Relaxed crystal structures

Bi2FeInO6 (R3), relaxed in r2SCAN+U:
{"group": "R3", "cell": {"a": 5.732, "c": 14.276}, "sites": [["Bi", "3a", 0, 0, 0], ["Bi", "3a", 0, 0, 0.4986], ["Fe", "3a", 0, 0, 0.2174], ["In", "3a", 0, 0, 0.7185], ["O", "9b", 0.0976, 0.3484, 0.2775], ["O", "9b", 0.6289, 0.9004, 0.7812]]}

Bi2FeGaO6 (Pc), relaxed in r2SCAN+U:
{"group": "Pc", "cell": {"a": 11.233, "b": 5.555, "c": 7.915, "beta": 89.13}, "sites": [["Bi", "2a", 0, 0.0016, 0], ["Bi", "2a", 0.2513, 0.5008, 0.5004], ["Bi", "2a", 0.5044, -0.0014, -0.0036], ["Bi", "2a", 0.7518, 0.4984, 0.4961], ["Fe", "2a", 0.2235, -0.0009, 0.2208], ["Fe", "2a", 0.4743, 0.5014, 0.72], ["Ga", "2a", 0.7245, 0.001, 0.2187], ["Ga", "2a", 0.9721, 0.4988, 0.7195], ["O", "2a", 0.1997, 0.0621, 0.4618], ["O", "2a", 0.3485, 0.2315, 0.1654], ["O", "2a", 0.3169, 0.7037, 0.2304], ["O", "2a", 0.4521, 0.5636, 0.9614], ["O", "2a", 0.6003, 0.7368, 0.6659], ["O", "2a", 0.5699, 0.2032, 0.7264], ["O", "2a", 0.7023, 0.0623, 0.4579], ["O", "2a", 0.8479, 0.2329, 0.1652], ["O", "2a", 0.8165, 0.7065, 0.2245], ["O", "2a", 0.9489, 0.5612, 0.9581], ["O", "2a", 0.0961, 0.7264, 0.664], ["O", "2a", 0.0636, 0.2066, 0.7279]]}

BiGaO3 (R3c), relaxed in r2SCAN+U:
{"group": "R3c", "cell": {"a": 5.529, "c": 13.748}, "sites": [["Bi", "6a", 0, 0, 0], ["Ga", "6a", 0, 0, 0.2227], ["O", "18b", 0.1175, 0.3508, 0.2877]]}

Bi2FeScO6 (Pc), relaxed in r2SCAN+U:
{"group": "Pc", "cell": {"a": 5.742, "b": 5.649, "c": 8.153, "beta": 88.83}, "sites": [["Bi", "2a", 0, -0.002, 0], ["Bi", "2a", 0.4881, 0.4993, 0.5039], ["Fe", "2a", 0.4304, 0.002, 0.219], ["Sc", "2a", 0.9269, 0.5, 0.7189], ["O", "2a", 0.3811, 0.0721, 0.4537], ["O", "2a", 0.6771, 0.226, 0.1567], ["O", "2a", 0.6017, 0.7016, 0.2271], ["O", "2a", 0.8779, 0.5727, 0.9614], ["O", "2a", 0.1888, 0.7318, 0.6556], ["O", "2a", 0.1158, 0.1924, 0.7242]]}

Bi2FeScO6 (P21), relaxed in r2SCAN:
{"group": "P2_1", "cell": {"a": 5.495, "b": 8.381, "c": 5.685, "beta": 90.06}, "sites": [["Bi", "2a", 0.0039, 0.2988, 0.0559], ["Bi", "2a", 0.4919, 0.295, 0.5663], ["Fe", "2a", 0.4923, 0.0183, 0.9942], ["Sc", "2a", 0.0006, 0.0154, 0.4965], ["O", "2a", 0.084, 0.2529, 0.4721], ["O", "2a", 0.4194, 0.2414, 0.961], ["O", "2a", 0.6781, 0.0118, 0.3085], ["O", "2a", 0.804, 0.0103, 0.8219], ["O", "2a", 0.7096, 0.4473, 0.279], ["O", "2a", 0.7899, 0.4509, 0.7935]]}

Bi2FeGaO6 (R3), relaxed in r2SCANh:
{"group": "R3", "cell": {"a": 5.547, "c": 13.842}, "sites": [["Bi", "3a", 0, 0, 0], ["Bi", "3a", 0, 0, 0.4984], ["Fe", "3a", 0, 0, 0.2211], ["Ga", "3a", 0, 0, 0.7187], ["O", "9b", 0.1188, 0.3538, 0.2842], ["O", "9b", 0.6513, 0.8858, 0.7825]]}
